Relaxed structures: F-43m InAs(110) on P42/mnm GeO2(110)

2 cells of InAs(110) on 3 of GeO2(110), with [001] along [1-10]; the film is strained by +2.2% and +0.2% in the plane and −1.0% along its normal. The learned potential PET-MAD placed the film on the substrate, for up to three pairs of terminations. DFT then relaxed up to 6 Å on each side of the interface, with the rest of the substrate held and the rest of the film rigid, and the same atoms of each slab alone.

The strained slab of F-43m InAs(110) alone (22 As and 22 In atoms), relaxed in r2SCAN+rVV10:
44
Lattice="0 6.2219 0 -8.6258 0 0 0 0 35.84" pbc="T T F"
As -7.939 6.088 7.046
As -3.626 6.09 7.045
In -5.784 4.798 7.776
In -1.472 4.798 7.776
In -7.935 1.246 9.319
In -3.622 1.247 9.319
As -5.779 2.784 9.431
As -1.466 2.783 9.431
As -7.941 5.939 11.511
As -3.628 5.941 11.509
In -5.785 4.387 11.566
In -1.473 4.387 11.566
In -7.947 1.256 13.659
In -3.634 1.256 13.659
As -5.79 2.799 13.659
As -1.477 2.799 13.659
In -5.79 4.367 15.789
In -1.477 4.367 15.789
As -7.947 5.91 15.789
As -3.634 5.91 15.789
In -7.947 1.256 17.919
In -3.634 1.256 17.919
As -5.79 2.799 17.919
As -1.477 2.799 17.919
In -5.79 4.367 20.049
In -1.477 4.367 20.049
As -7.947 5.91 20.049
As -3.634 5.91 20.049
In -7.947 1.256 22.18
In -3.634 1.256 22.18
As -5.79 2.799 22.18
As -1.477 2.799 22.18
In -5.786 4.386 24.274
In -1.473 4.386 24.274
As -7.941 5.94 24.331
As -3.628 5.94 24.331
As -5.779 2.784 26.407
As -1.466 2.784 26.407
In -7.935 1.247 26.522
In -3.622 1.247 26.522
In -5.784 4.798 28.063
In -1.471 4.798 28.063
As -7.938 6.089 28.795
As -3.625 6.089 28.795
